Relaxed structures from a DFT study of interstitial H in amorphous In-Ga oxide (In:Ga = 3:1)

They can include metastable forms and reference structures, such as a clean host or a free molecule. Learned potentials proposed many of the starting structures, and made any amorphous part.

A periodic cell (Ga18HIn54O108, charge +1), relaxed in r2SCAN:
181
Lattice="13.272 0 0 0 13.272 0 0 0 13.272" pbc="T T T"
O 8.677 7.342 0.037
O 5.8 2.475 0.114
O 7.953 12.761 0.155
O 5.175 12.964 0.247
O 8.595 4.768 0.289
O 3.665 5.191 0.349
O 9.167 9.9 0.39
O 3.245 2.278 0.452
O 11.386 2.767 0.481
O 1.152 7 0.47
O 3.547 10.437 0.67
O 5.867 7.318 0.765
In 12.161 0.625 0.908
Ga 12.768 10.734 0.913
Ga 7.402 6.198 1.052
In 9.553 11.811 1.13
In 6.864 0.934 1.178
In 12.759 4.163 1.243
O 11.315 5.747 1.254
In 12.565 7.537 1.25
O 6.371 10.329 1.25
In 9.6 2.987 1.526
In 4.685 3.735 1.515
O 1.531 3.98 1.686
Ga 9.099 8.685 1.741
O 6.442 4.804 1.946
In 4.889 8.946 1.908
In 4.081 12.128 1.886
O 11.448 11.39 2.025
In 2.054 1.867 2.114
In 2.314 5.997 2.053
O 0.067 9.422 2.124
O 10.809 8.15 2.305
O 0.203 0.847 2.52
O 10.583 1.256 2.514
O 8.405 7.015 2.546
O 7.88 2.149 2.633
O 3.171 7.91 2.624
Ga 10.183 6.173 2.69
O 5.827 -0.001 2.835
O 2.791 0.035 3.02
O 9.358 4.504 2.992
O 8.63 12.179 2.984
O 3.872 2.655 3.106
O 0.48 6.658 3.102
O 12.217 3.705 3.152
In 6.796 11.2 3.207
O 3.836 5.299 3.445
O 8.277 9.496 3.352
O 4.726 10.728 3.365
In 7.422 4.046 3.632
O 5.851 7.976 3.638
In 11.776 10.038 3.619
In 1.515 8.651 3.743
In 8.986 0.723 3.882
In 12.066 1.839 3.998
O 1.935 10.736 3.95
In 0.983 12.669 4.076
Ga 7.591 7.818 4.161
In 5.075 1.305 4.323
In 12.926 5.12 4.423
O 10.874 6.186 4.443
Ga 3.596 3.876 4.687
In 4.388 6.951 4.667
O 5.911 3.275 4.837
O 12.442 11.733 4.842
O 1.613 4.269 4.937
O 10.459 9.275 4.98
O 0.376 1.081 5.131
O 7.855 6.015 5.108
O 13.132 9.061 5.091
In 3.613 11.35 5.107
O 10.61 0.866 5.221
Ga 8.851 10.177 5.224
O 7.455 1.012 5.268
O 7.001 10.997 5.428
Ga 9.597 5.273 5.5
O 2.561 7.647 5.458
O 3.364 2.238 5.63
O 9.078 3.526 5.601
O 4.757 13.029 5.75
O 12.181 3.441 5.9
In 11.5 7.76 5.939
O 7.975 8.594 5.87
O 9.512 11.709 6.087
O 3.917 5.121 6.2
O 13.06 6.29 6.221
Ga 0.266 10.527 6.243
Ga 11.218 12.501 6.195
In 1.136 2.579 6.252
O 1.65 11.864 6.252
O 4.259 9.939 6.41
In 1.887 5.784 6.47
O 5.525 7.375 6.473
In 6.84 12.798 6.53
In 7.267 2.818 6.559
Ga 7.032 6.371 6.817
In 6.23 9.383 6.799
In 10.471 2.281 6.87
O 10.332 6.039 7.035
In 3.97 1.289 7.45
O 6.573 4.645 7.417
In 2.991 8.699 7.406
H 9.414 10.985 7.438
O 12.214 11.246 7.37
O 11.397 0.517 7.6
O 6.042 1.449 7.614
In 12.243 4.863 7.645
O 1.024 4.149 7.744
O 1.105 9.591 7.7
Ga 4.753 4.631 7.831
O 1.799 1.371 7.916
O 11.37 8.498 7.922
O 8.68 2.254 8.105
O 1.963 6.945 8.165
In 1.635 12.553 8.194
O 7.79 7.062 8.337
O 9.441 10.431 8.3
O 3.874 3.176 8.458
O 11.137 3.399 8.526
O 7.221 12.511 8.545
O 3.681 12.687 8.489
Ga 11.299 10.323 8.685
In 0.158 8.027 8.79
O 6.012 10.096 8.753
In 9.868 7.118 8.885
O 12.194 6.304 9.235
O 4.87 5.798 9.259
In 1.944 3.092 9.355
O 3.746 8.546 9.36
In 7.202 1.348 9.451
In 5.33 12.006 9.504
In 11.82 0.493 9.573
In 8.788 11.663 9.834
In 9.613 3.575 9.869
In 6.843 6.077 10.035
In 3.045 6.602 9.986
O 0.508 12.587 9.964
O 12.415 9.496 10.06
O 11.059 11.777 10.063
O 0.09 1.984 10.192
Ga 5.285 9.105 10.15
O 7.622 3.212 10.434
O 8.975 5.726 10.373
O 5.608 0.517 10.616
O 1.957 4.851 10.628
O 9.826 8.518 10.615
O 8.474 0.202 10.688
O 1.048 7.466 10.693
O 10.612 1.69 10.896
O 6.487 7.989 10.965
O 2.769 2.241 11.137
In 13.103 5.77 11.065
O 11.122 4.489 11.236
O 4.856 10.699 11.246
O 7.641 10.675 11.245
In 13.113 11.095 11.29
In 1.316 0.688 11.488
Ga 11.438 8.661 11.454
O 1.77 10.19 11.644
In 12.197 2.788 11.786
O 3.727 7.451 11.87
In 8.185 8.821 11.934
O 6.16 5.343 11.959
O 2.949 12.839 11.961
Ga 9.391 0.763 12.134
In 4.377 1.175 12.175
Ga 3.263 11.079 12.233
O 11.777 7.06 12.263
In 7.262 3.591 12.414
In 10.002 5.845 12.402
In 1.903 8.311 12.401
In 2.25 3.816 12.59
O 0.225 4.391 12.557
Ga 4.895 6.404 12.781
O 12.271 9.658 12.754
In 6.449 11.452 12.756
O 0.361 1.651 13.018
O 10.635 13.045 13.066
O 8.565 2.054 13.162
O 0.086 12.137 13.172

A periodic cell (Ga18HIn54O108, charge +1), relaxed in HSE06:
181
Lattice="13.272 0 0 0 13.272 0 0 0 13.272" pbc="T T T"
O 8.665 7.338 0.021
O 5.806 2.466 0.118
O 7.935 12.759 0.159
O 5.173 12.963 0.243
O 8.581 4.775 0.265
O 3.238 2.281 0.434
O 3.663 5.183 0.353
O 9.135 9.893 0.41
O 11.4 2.756 0.478
O 1.142 7.016 0.49
O 3.566 10.473 0.688
O 5.854 7.307 0.774
In 12.166 0.606 0.894
Ga 12.716 10.699 0.922
Ga 7.399 6.191 1.052
In 9.528 11.802 1.128
In 6.867 0.927 1.184
In 12.758 4.154 1.229
O 11.349 5.734 1.274
In 12.577 7.516 1.315
O 6.348 10.345 1.275
In 9.617 2.954 1.511
In 4.684 3.725 1.49
O 1.524 3.99 1.654
Ga 9.099 8.673 1.752
O 6.435 4.782 1.94
In 4.888 8.95 1.927
In 4.103 12.138 1.899
O 11.4 11.34 2.037
In 2.042 1.876 2.085
In 2.31 6.009 2.059
O 0.042 9.422 2.16
O 10.792 8.103 2.291
O 0.228 0.819 2.491
O 10.614 1.245 2.517
O 8.391 7.01 2.543
O 7.924 2.107 2.618
O 3.151 7.938 2.612
Ga 10.178 6.158 2.683
O 5.812 0.035 2.841
O 9.349 4.484 2.946
O 2.826 0.07 3.024
O 8.605 12.192 2.967
O 3.816 2.714 3.087
O 0.491 6.658 3.121
O 12.273 3.682 3.152
In 6.797 11.204 3.229
O 8.272 9.492 3.362
O 4.736 10.75 3.385
O 3.8 5.341 3.469
In 7.437 3.985 3.592
O 5.835 7.977 3.648
In 11.794 10.067 3.662
In 1.523 8.67 3.757
In 9.028 0.7 3.888
In 12.093 1.823 3.978
O 1.953 10.758 3.972
In 1.015 12.679 4.079
Ga 7.578 7.817 4.164
In 4.941 1.312 4.28
In 12.912 5.117 4.423
O 10.871 6.161 4.439
Ga 3.524 3.91 4.679
In 4.382 6.962 4.69
O 5.962 3.189 4.792
O 12.474 11.751 4.849
O 1.593 4.284 4.962
O 10.465 9.232 4.953
O 0.432 1.112 5.084
O 7.865 6.04 5.116
O 13.146 9.08 5.11
In 3.628 11.347 5.126
O 10.66 0.868 5.217
Ga 8.864 10.159 5.224
O 7.616 0.994 5.354
O 7.006 11.018 5.444
Ga 9.588 5.296 5.518
O 2.563 7.662 5.469
O 3.368 2.261 5.617
O 9.101 3.55 5.617
O 4.751 13.047 5.729
O 12.206 3.435 5.917
O 7.956 8.614 5.87
In 11.509 7.761 5.953
O 9.564 11.668 6.063
O 3.896 5.131 6.2
O 13.052 6.287 6.213
Ga 11.237 12.503 6.2
In 1.098 2.598 6.266
Ga 0.283 10.532 6.274
O 1.66 11.862 6.29
O 4.252 9.935 6.423
In 7.284 2.804 6.535
In 1.874 5.803 6.479
O 5.532 7.39 6.469
In 6.817 12.824 6.522
Ga 7.023 6.368 6.813
In 6.225 9.4 6.797
In 10.464 2.276 6.865
O 10.341 6.074 7.034
In 3.976 1.326 7.441
O 6.556 4.633 7.359
In 2.986 8.705 7.424
H 9.43 10.986 7.438
O 12.218 11.245 7.376
O 11.399 0.522 7.606
O 6.04 1.462 7.605
In 12.242 4.866 7.644
O 1.102 9.566 7.714
O 1.02 4.161 7.754
Ga 4.757 4.635 7.817
O 1.805 1.396 7.904
O 11.37 8.499 7.937
O 8.676 2.264 8.109
O 1.969 6.95 8.172
In 1.655 12.594 8.205
O 7.787 7.041 8.335
O 9.447 10.454 8.305
O 3.866 3.192 8.449
O 11.103 3.429 8.498
O 7.202 12.52 8.538
O 3.691 12.728 8.482
O 5.992 10.12 8.745
Ga 11.303 10.332 8.697
In 0.156 8.022 8.805
In 9.854 7.124 8.88
O 4.884 5.797 9.247
O 12.214 6.294 9.232
In 7.205 1.351 9.442
In 1.95 3.109 9.354
O 3.76 8.536 9.363
In 5.323 12.033 9.504
In 11.817 0.468 9.574
In 8.766 11.666 9.829
In 9.607 3.568 9.86
In 6.837 6.109 10.046
In 3.059 6.594 9.978
O 0.521 12.571 9.968
Ga 5.287 9.131 10.146
O 12.421 9.5 10.072
O 11.054 11.776 10.061
O 0.085 1.973 10.177
O 8.966 5.731 10.358
O 7.643 3.188 10.451
O 5.601 0.54 10.606
O 1.979 4.853 10.63
O 9.828 8.512 10.616
O 8.473 0.199 10.679
O 1.04 7.446 10.695
O 10.626 1.663 10.89
O 6.492 8.016 10.956
O 2.767 2.247 11.131
In 13.087 5.761 11.066
O 11.095 4.461 11.238
O 4.854 10.719 11.243
O 7.647 10.68 11.264
In 13.144 11.075 11.308
In 1.323 0.703 11.458
Ga 11.444 8.64 11.45
O 1.784 10.172 11.685
In 12.191 2.774 11.773
O 6.15 5.339 11.947
O 3.711 7.42 11.872
In 8.197 8.826 11.933
O 2.936 12.843 11.953
Ga 9.39 0.762 12.125
In 4.373 1.165 12.171
O 11.752 7.028 12.236
Ga 3.267 11.089 12.252
In 7.258 3.587 12.412
In 9.975 5.842 12.369
In 1.895 8.28 12.389
O 0.224 4.367 12.529
In 2.253 3.826 12.578
Ga 4.892 6.395 12.787
O 12.273 9.629 12.752
In 6.447 11.444 12.774
O 0.337 1.613 12.984
O 10.608 13.048 13.095
O 8.571 2.056 13.152
O 0.045 12.097 13.188

A periodic cell (Ga18HIn54O108, charge +1), relaxed in r2SCAN:
181
Lattice="13.272 0 0 0 13.272 0 0 0 13.272" pbc="T T T"
O 5.826 2.404 0.133
O 8.653 7.339 0.06
O 5.179 12.908 0.218
O 8.587 4.75 0.283
O 9.29 9.843 0.256
O 3.243 2.259 0.437
O 3.674 5.178 0.357
O 11.41 2.744 0.468
O 1.147 6.966 0.507
O 3.525 10.451 0.726
O 5.867 7.254 0.821
In 12.152 0.579 0.862
Ga 12.747 10.689 0.991
In 9.554 11.76 0.998
Ga 7.413 6.148 1.118
O 6.377 10.298 1.149
In 6.915 0.822 1.194
In 12.745 4.18 1.208
O 11.315 5.757 1.284
In 12.575 7.539 1.317
In 9.615 2.895 1.48
In 4.703 3.691 1.472
O 1.517 3.994 1.63
Ga 9.13 8.603 1.627
In 4.923 8.93 1.903
In 4.125 12.131 1.916
O 6.453 4.724 1.963
O 11.362 11.316 2.035
In 2 1.88 2.067
In 2.332 5.993 2.085
O 0.059 9.42 2.217
O 10.831 8.193 2.34
O 0.234 0.765 2.466
O 10.624 1.156 2.463
O 7.947 2.047 2.604
O 8.454 6.921 2.571
O 3.191 7.935 2.634
Ga 10.163 6.066 2.72
O 8.434 12.341 2.671
O 5.746 0.075 2.826
O 9.373 4.384 2.965
O 2.87 0.104 3.09
O 3.729 2.782 3.074
O 12.274 3.664 3.123
O 0.498 6.654 3.135
O 8.325 9.438 3.131
In 6.9 11.044 3.14
O 4.811 10.724 3.375
O 3.848 5.384 3.489
In 7.453 3.874 3.6
O 5.93 8.067 3.689
In 1.518 8.681 3.74
In 11.617 9.983 3.668
In 9.022 0.613 3.884
In 12.088 1.795 3.923
O 1.998 10.769 3.883
In 0.987 12.65 4.064
In 4.741 1.295 4.201
Ga 7.716 7.976 4.18
In 12.931 5.082 4.418
O 10.902 6.126 4.448
Ga 3.569 3.952 4.692
In 4.43 7.033 4.669
O 5.883 3.196 4.786
O 12.426 11.718 4.798
O 1.618 4.315 4.95
O 0.41 1.1 5.066
O 10.442 9.093 5.141
O 13.145 9.074 5.101
In 3.618 11.349 5.077
O 10.646 0.916 5.181
O 7.939 6.245 5.199
O 7.68 1.072 5.393
O 6.976 11.307 5.358
H 7.963 11.471 5.401
O 2.594 7.723 5.483
O 3.309 2.302 5.625
O 9.047 3.63 5.617
Ga 9.583 5.364 5.564
O 9.549 11.749 5.75
O 4.61 13.106 5.745
O 12.208 3.449 5.912
O 7.919 8.864 5.926
In 11.647 7.68 5.986
Ga 11.217 12.543 6.144
In 1.079 2.607 6.242
O 3.929 5.165 6.216
O 13.112 6.239 6.227
O 1.61 11.859 6.23
Ga 9.353 10.005 6.3
Ga 0.228 10.532 6.253
In 7.252 2.873 6.54
In 1.916 5.823 6.487
O 5.513 7.443 6.514
O 4.271 10.052 6.487
In 6.609 13.042 6.518
In 10.439 2.303 6.834
Ga 7.018 6.431 6.849
In 6.195 9.429 6.888
O 10.389 6.071 7.08
O 12.114 11.212 7.307
O 6.555 4.691 7.392
In 2.979 8.752 7.424
O 11.434 0.548 7.543
In 3.885 1.351 7.455
O 5.964 1.555 7.623
In 12.263 4.85 7.681
O 1.038 4.173 7.753
Ga 4.744 4.656 7.844
O 1.101 9.663 7.753
O 1.745 1.38 7.903
O 11.454 8.491 7.955
O 8.653 2.288 8.099
O 1.95 6.995 8.183
O 9.398 10.162 8.163
In 1.583 12.554 8.178
O 7.801 7.091 8.367
O 7.097 12.52 8.45
O 3.832 3.219 8.466
O 11.106 3.402 8.504
O 3.625 12.729 8.498
Ga 11.239 10.319 8.689
O 6.02 10.116 8.825
In 9.891 7.122 8.922
In 0.169 8.079 8.862
O 4.872 5.822 9.267
O 12.219 6.306 9.256
In 7.182 1.359 9.44
In 1.91 3.12 9.367
O 3.759 8.562 9.365
In 11.726 0.439 9.542
In 5.258 12.019 9.507
In 8.669 11.579 9.588
In 9.591 3.553 9.863
O 10.83 11.777 9.861
In 3.047 6.626 9.998
O 0.428 12.546 9.966
In 6.843 6.06 10.053
O 12.39 9.57 10.126
O 0.067 1.972 10.154
Ga 5.283 9.098 10.198
O 7.589 3.218 10.425
O 8.963 5.72 10.38
O 8.483 0.143 10.53
O 5.596 0.513 10.614
O 1.968 4.879 10.641
O 9.863 8.475 10.645
O 1.044 7.486 10.739
O 10.582 1.661 10.859
O 6.472 7.965 11.005
O 2.768 2.251 11.126
In 13.094 5.774 11.085
O 7.645 10.646 11.148
O 11.092 4.461 11.235
O 4.852 10.701 11.259
In 1.312 0.705 11.417
In 0.017 11.025 11.371
Ga 11.451 8.671 11.522
O 1.887 10.137 11.636
In 12.169 2.752 11.757
O 3.744 7.451 11.894
In 8.199 8.818 11.902
O 2.925 12.832 11.928
Ga 9.323 0.661 12.05
O 6.139 5.297 11.954
In 4.375 1.157 12.186
O 11.754 7.031 12.275
Ga 3.301 11.098 12.293
In 7.26 3.553 12.421
In 9.98 5.831 12.393
O 0.211 4.348 12.517
In 1.917 8.283 12.464
In 2.253 3.829 12.587
In 6.462 11.438 12.661
Ga 4.914 6.385 12.792
O 12.431 9.542 12.825
O 0.35 1.599 12.981
O 10.654 13.003 12.967
O 8.591 2.016 13.096
O 0.093 12.067 13.235
O 7.978 12.756 13.236

A periodic cell (Ga18HIn54O108, charge +1), relaxed in HSE06:
181
Lattice="13.272 0 0 0 13.272 0 0 0 13.272" pbc="T T T"
O 7.965 12.753 0.008
O 5.814 2.412 0.107
O 8.662 7.356 0.058
O 8.57 4.774 0.247
O 5.168 12.91 0.195
O 9.257 9.858 0.283
O 3.228 2.261 0.425
O 3.665 5.168 0.364
O 11.421 2.739 0.468
O 1.127 6.975 0.54
In 12.172 0.535 0.848
O 5.867 7.237 0.827
O 3.54 10.491 0.751
Ga 12.741 10.655 0.981
In 9.56 11.762 1.015
Ga 7.421 6.143 1.114
In 6.873 0.828 1.164
In 12.735 4.178 1.2
O 6.348 10.306 1.168
O 11.351 5.782 1.342
In 4.692 3.68 1.449
In 12.603 7.538 1.443
In 9.626 2.797 1.453
O 1.503 3.998 1.613
Ga 9.167 8.582 1.633
O 6.45 4.694 1.945
In 4.928 8.923 1.927
In 4.155 12.136 1.933
O 11.387 11.327 2.025
In 2.005 1.884 2.063
In 2.322 5.999 2.095
O 0.106 9.444 2.235
O 10.877 8.315 2.341
O 0.254 0.759 2.443
O 10.645 1.114 2.452
O 7.963 1.967 2.574
O 8.499 6.87 2.561
O 3.183 7.95 2.632
Ga 10.135 5.931 2.726
O 8.48 12.271 2.724
O 5.725 0.119 2.803
O 9.36 4.269 2.927
O 2.877 0.113 3.079
O 3.717 2.806 3.064
O 12.296 3.654 3.126
O 8.295 9.376 3.119
O 0.513 6.654 3.172
In 6.927 11.007 3.151
O 4.841 10.735 3.397
In 7.444 3.781 3.539
O 3.811 5.401 3.508
O 5.918 8.023 3.691
In 11.632 10.008 3.674
In 1.542 8.711 3.764
In 9.044 0.57 3.891
In 12.105 1.776 3.886
O 2.029 10.788 3.942
In 1.014 12.659 4.079
In 4.712 1.307 4.189
Ga 7.703 7.956 4.194
In 12.912 5.074 4.431
O 10.88 6.097 4.436
Ga 3.511 3.966 4.689
In 4.418 7.026 4.689
O 5.931 3.143 4.767
O 12.45 11.737 4.797
O 0.445 1.134 5.026
O 1.595 4.323 4.973
O 13.152 9.092 5.102
In 3.659 11.349 5.1
O 10.675 0.93 5.166
O 7.958 6.283 5.225
O 10.46 9.114 5.159
O 7.004 11.357 5.342
O 7.754 1.069 5.421
H 7.984 11.519 5.392
O 2.599 7.729 5.498
O 3.317 2.315 5.616
O 9.067 3.655 5.647
Ga 9.579 5.388 5.599
O 9.573 11.761 5.745
O 4.623 13.119 5.731
O 12.222 3.464 5.929
O 7.892 8.911 5.917
In 11.651 7.703 5.999
Ga 11.235 12.55 6.14
O 3.905 5.167 6.218
O 13.097 6.249 6.222
In 1.053 2.619 6.253
Ga 9.344 10.024 6.294
Ga 0.235 10.538 6.271
O 1.603 11.867 6.274
In 7.275 2.873 6.53
In 1.899 5.836 6.497
O 5.514 7.441 6.513
O 4.274 10.036 6.502
In 6.618 13.069 6.508
In 10.441 2.305 6.823
Ga 7.006 6.423 6.853
In 6.188 9.41 6.924
O 10.394 6.115 7.088
O 12.102 11.203 7.3
In 3.897 1.382 7.446
O 6.541 4.684 7.355
In 2.968 8.755 7.44
O 11.454 0.562 7.531
O 5.971 1.57 7.607
In 12.261 4.859 7.683
O 1.087 9.624 7.75
O 1.032 4.181 7.761
Ga 4.742 4.661 7.836
O 1.756 1.409 7.894
O 11.448 8.489 7.977
O 8.654 2.277 8.096
O 1.956 6.994 8.194
O 9.386 10.172 8.157
In 1.601 12.604 8.186
O 7.782 7.102 8.362
O 7.084 12.532 8.442
O 3.829 3.231 8.464
O 11.069 3.435 8.473
O 3.636 12.762 8.482
Ga 11.227 10.323 8.687
O 6.003 10.141 8.832
In 9.864 7.148 8.917
In 0.162 8.069 8.873
O 4.878 5.826 9.257
O 12.246 6.291 9.255
In 7.181 1.363 9.432
In 1.914 3.137 9.367
O 3.774 8.553 9.368
In 11.727 0.424 9.527
In 5.253 12.049 9.507
In 8.651 11.586 9.584
O 10.802 11.792 9.826
In 9.586 3.538 9.851
In 3.055 6.624 9.999
O 0.437 12.531 9.959
O 0.057 1.965 10.139
In 6.828 6.11 10.063
O 12.388 9.582 10.131
Ga 5.279 9.13 10.211
O 7.608 3.2 10.43
O 8.944 5.739 10.353
O 8.444 0.133 10.546
O 5.57 0.551 10.586
O 1.98 4.883 10.649
O 9.865 8.482 10.649
O 1.033 7.475 10.745
O 10.586 1.629 10.84
O 6.48 8.002 11.008
O 2.747 2.257 11.125
In 13.083 5.766 11.086
O 11.047 4.422 11.234
O 7.648 10.657 11.163
O 4.853 10.729 11.263
In 1.302 0.71 11.394
In 0.06 10.997 11.368
Ga 11.465 8.649 11.518
In 12.151 2.733 11.747
O 1.91 10.114 11.681
O 6.124 5.302 11.935
O 3.723 7.423 11.905
In 8.216 8.84 11.913
O 2.907 12.832 11.904
Ga 9.319 0.657 12.038
In 4.354 1.152 12.168
O 11.717 6.988 12.227
In 9.94 5.838 12.335
Ga 3.308 11.112 12.317
In 7.253 3.563 12.407
O 0.196 4.33 12.499
In 1.897 8.249 12.466
In 2.24 3.833 12.585
In 6.469 11.432 12.683
Ga 4.906 6.373 12.802
O 12.452 9.508 12.816
O 0.312 1.565 12.941
O 10.629 13.013 12.986
O 8.582 2.022 13.065
O 0.072 12.033 13.214

A periodic cell (Ga18HIn54O108, charge +1), relaxed in r2SCAN:
181
Lattice="13.272 0 0 0 13.272 0 0 0 13.272" pbc="T T T"
O 5.87 2.354 0.146
O 8.657 7.371 0.08
O 8.533 4.775 0.259
O 3.667 5.161 0.348
O 9.23 9.871 0.255
O 5.163 12.877 0.252
O 3.26 2.27 0.415
O 11.465 2.709 0.499
O 1.106 6.951 0.48
O 3.509 10.411 0.724
In 12.18 0.496 0.789
O 5.873 7.227 0.776
Ga 12.75 10.682 0.941
In 9.543 11.787 0.957
Ga 7.405 6.138 1.114
In 12.743 4.206 1.211
O 6.337 10.326 1.196
In 6.881 0.728 1.277
O 11.279 5.774 1.264
In 12.553 7.569 1.316
In 9.633 2.743 1.465
In 4.705 3.67 1.456
O 1.508 3.98 1.625
Ga 9.143 8.608 1.624
In 4.933 8.889 1.898
In 2.011 1.871 2.03
O 6.434 4.713 1.958
O 11.38 11.37 1.967
In 4.145 12.043 1.951
In 2.312 5.987 2.062
O 0.089 9.445 2.172
O 10.854 8.302 2.313
O 0.266 0.736 2.39
O 10.637 1.004 2.394
O 7.982 1.944 2.596
O 8.477 6.858 2.567
O 3.171 7.92 2.596
O 8.354 12.303 2.607
Ga 10.12 5.931 2.708
O 5.719 0.003 2.892
O 9.388 4.249 2.939
O 2.89 0.098 3.059
O 3.709 2.773 3.057
O 12.242 3.708 3.133
O 0.471 6.657 3.108
O 8.294 9.365 3.135
In 6.916 10.97 3.279
O 4.825 10.656 3.434
In 7.451 3.798 3.531
O 3.815 5.37 3.473
O 5.917 7.977 3.649
In 11.613 10.058 3.626
In 1.508 8.687 3.712
In 12.133 1.767 3.754
O 2.03 10.759 3.864
In 9.1 0.397 3.964
In 1.051 12.672 4.04
In 4.689 1.263 4.193
Ga 7.697 7.877 4.17
In 12.89 5.142 4.434
O 10.825 6.133 4.428
O 5.886 3.134 4.716
Ga 3.507 3.948 4.668
In 4.413 6.998 4.67
O 12.503 11.777 4.738
O 1.581 4.341 4.948
O 0.45 1.176 4.972
O 10.744 1.052 5.114
O 7.854 6.097 5.145
O 13.113 9.1 5.053
O 10.413 9.331 5.137
In 3.623 11.294 5.112
O 7.661 0.981 5.356
O 2.581 7.728 5.463
O 7.088 11.021 5.544
O 9.673 11.989 5.469
O 3.303 2.296 5.61
Ga 9.533 5.367 5.589
O 9.041 3.619 5.71
O 4.617 13.067 5.747
In 11.507 7.793 5.945
O 7.978 8.643 5.91
O 12.242 3.569 5.959
Ga 9.024 10.296 5.985
Ga 11.321 12.626 6.07
In 1.059 2.635 6.239
O 3.888 5.148 6.201
O 13.05 6.351 6.218
Ga 0.242 10.546 6.196
O 1.635 11.876 6.188
In 7.188 2.79 6.427
In 6.637 12.863 6.426
In 1.87 5.858 6.47
O 5.493 7.401 6.507
O 4.277 10.033 6.542
In 10.571 2.413 6.726
Ga 6.993 6.375 6.822
In 6.238 9.389 6.837
O 10.352 6.169 7.04
O 12.181 11.311 7.269
In 3.887 1.318 7.434
O 6.542 4.606 7.354
In 2.97 8.743 7.428
O 11.483 0.635 7.495
O 5.969 1.53 7.599
H 8.787 0.918 7.679
In 12.24 4.946 7.687
O 1.095 9.685 7.714
O 1.008 4.209 7.761
Ga 4.729 4.624 7.814
O 1.729 1.379 7.866
O 8.701 1.853 7.918
O 11.4 8.549 7.942
O 9.318 10.4 7.89
In 1.543 12.55 8.138
O 1.911 7.013 8.176
O 3.823 3.187 8.447
O 10.861 3.598 8.417
O 7.779 6.993 8.364
O 7.031 12.532 8.436
Ga 11.145 10.373 8.515
O 3.58 12.721 8.51
In 0.129 8.125 8.838
O 6.05 10.071 8.811
In 9.861 7.119 8.919
O 4.853 5.804 9.227
In 1.904 3.124 9.346
O 12.163 6.353 9.278
O 3.752 8.553 9.37
In 11.713 0.414 9.502
In 7.054 1.324 9.466
In 8.607 11.554 9.532
In 5.212 11.956 9.477
O 10.77 11.776 9.753
O 0.404 12.555 9.937
In 9.658 3.608 10.037
In 6.824 6.034 10.043
In 3.031 6.62 9.974
O 0.07 2.001 10.114
O 12.362 9.609 10.072
Ga 5.291 9.072 10.185
O 7.624 3.193 10.325
O 8.49 0.163 10.444
O 8.963 5.735 10.448
O 5.552 0.442 10.637
O 1.955 4.882 10.625
O 9.824 8.532 10.58
O 1.026 7.502 10.719
O 10.617 1.681 10.809
O 6.471 7.937 11.006
O 2.783 2.247 11.105
In 13.088 5.803 11.101
O 7.637 10.655 11.145
O 11.132 4.469 11.315
O 4.854 10.676 11.259
In 0.032 11.003 11.324
In 1.333 0.696 11.352
Ga 11.429 8.699 11.45
O 1.896 10.122 11.62
In 12.212 2.729 11.775
O 6.077 5.219 11.892
O 3.729 7.417 11.881
In 8.191 8.82 11.895
O 2.921 12.815 11.928
Ga 9.312 0.65 11.982
In 4.369 1.126 12.215
O 11.721 7.069 12.244
Ga 3.304 11.081 12.296
In 7.259 3.529 12.384
O 0.222 4.355 12.52
In 9.982 5.858 12.453
In 1.914 8.271 12.456
In 2.259 3.827 12.558
In 6.464 11.424 12.68
Ga 4.905 6.35 12.764
O 12.401 9.557 12.775
O 0.376 1.563 12.933
O 10.65 12.982 12.873
O 8.698 2.096 12.956
O 0.111 12.054 13.181
O 7.967 12.816 13.187
